Relaxed structures: Ti7Nb3Ga3Sb3

In Ti7Nb3Ga3Sb3, one Sb atom in 6 was replaced by Al or Pb. All runs used one cell of 32 atoms, in which the atoms and the lattice relaxed.

Al substituting for Sb in Ti7Nb3Ga3Sb3 (P-62m), 1 in 6, relaxed in r2SCAN:
{"group": "Amm2", "cell": {"a": 10.569, "b": 13.403, "c": 7.874}, "sites": [["Al", "2a", 0, 0, 0.5944], ["Ga", "4c", 0.2461, 0, 0.3927], ["Ga", "8f", 0.2484, 0.1967, 0.8039], ["Nb", "4c", 0.235, 0, 0.7457], ["Nb", "8f", 0.2581, 0.1187, 0.1187], ["Sb", "2b", 0.5, 0, 0.6105], ["Sb", "4d", 0, 0.1978, 0.1927], ["Sb", "4e", 0.5, 0.2035, 0.2073], ["Ti", "2a", 0, 0, 0.2491], ["Ti", "2b", 0.5, 0, 0.2474], ["Ti", "4d", 0, 0.1111, 0.8686], ["Ti", "4e", 0.5, 0.1145, 0.8965], ["Ti", "8f", 0.128, 0.1632, 0.4989], ["Ti", "8f", 0.3696, 0.1671, 0.5013]]}

Al substituting for Sb in Ti7Nb3Ga3Sb3 (P-62m), 1 in 6, relaxed in PBEsol:
{"group": "Amm2", "cell": {"a": 10.469, "b": 13.308, "c": 7.817}, "sites": [["Al", "2a", 0, 0, 0.595], ["Ga", "4c", 0.2463, 0, 0.3927], ["Ga", "8f", 0.2484, 0.1967, 0.8036], ["Nb", "4c", 0.2366, 0, 0.7457], ["Nb", "8f", 0.2571, 0.1187, 0.1187], ["Sb", "2b", 0.5, 0, 0.6096], ["Sb", "4d", 0, 0.1982, 0.1938], ["Sb", "4e", 0.5, 0.2032, 0.2066], ["Ti", "2a", 0, 0, 0.2475], ["Ti", "2b", 0.5, 0, 0.2476], ["Ti", "4d", 0, 0.1112, 0.8707], ["Ti", "4e", 0.5, 0.1143, 0.8956], ["Ti", "8f", 0.1282, 0.1636, 0.499], ["Ti", "8f", 0.3693, 0.1671, 0.5011]]}

Pb substituting for Sb in Ti7Nb3Ga3Sb3 (P-62m), 1 in 6, relaxed in r2SCAN:
{"group": "Amm2", "cell": {"a": 10.574, "b": 13.888, "c": 7.692}, "sites": [["Ga", "4c", 0.2487, 0, 0.3962], ["Ga", "8f", 0.251, 0.195, 0.8068], ["Nb", "4c", 0.2606, 0, 0.7928], ["Nb", "8f", 0.2488, 0.1256, 0.13], ["Pb", "2a", 0, 0, 0.5932], ["Sb", "2b", 0.5, 0, 0.5877], ["Sb", "4d", 0, 0.1986, 0.1991], ["Sb", "4e", 0.5, 0.199, 0.1963], ["Ti", "2a", 0, 0, 0.1991], ["Ti", "2b", 0.5, 0, 0.1983], ["Ti", "4d", 0, 0.1227, 0.8764], ["Ti", "4e", 0.5, 0.1195, 0.8719], ["Ti", "8f", 0.1305, 0.1682, 0.5013], ["Ti", "8f", 0.3706, 0.1651, 0.501]]}

Pb substituting for Sb in Ti7Nb3Ga3Sb3 (P-62m), 1 in 6, relaxed in PBEsol:
{"group": "Amm2", "cell": {"a": 10.476, "b": 13.785, "c": 7.636}, "sites": [["Ga", "4c", 0.2488, 0, 0.3969], ["Ga", "8f", 0.2511, 0.1953, 0.8066], ["Nb", "4c", 0.2594, 0, 0.795], ["Nb", "8f", 0.2491, 0.125, 0.1292], ["Pb", "2a", 0, 0, 0.593], ["Sb", "2b", 0.5, 0, 0.5897], ["Sb", "4d", 0, 0.1985, 0.1985], ["Sb", "4e", 0.5, 0.1989, 0.1964], ["Ti", "2a", 0, 0, 0.1979], ["Ti", "2b", 0.5, 0, 0.1987], ["Ti", "4d", 0, 0.1231, 0.8758], ["Ti", "4e", 0.5, 0.1204, 0.8721], ["Ti", "8f", 0.1306, 0.1681, 0.501], ["Ti", "8f", 0.3705, 0.1651, 0.5011]]}
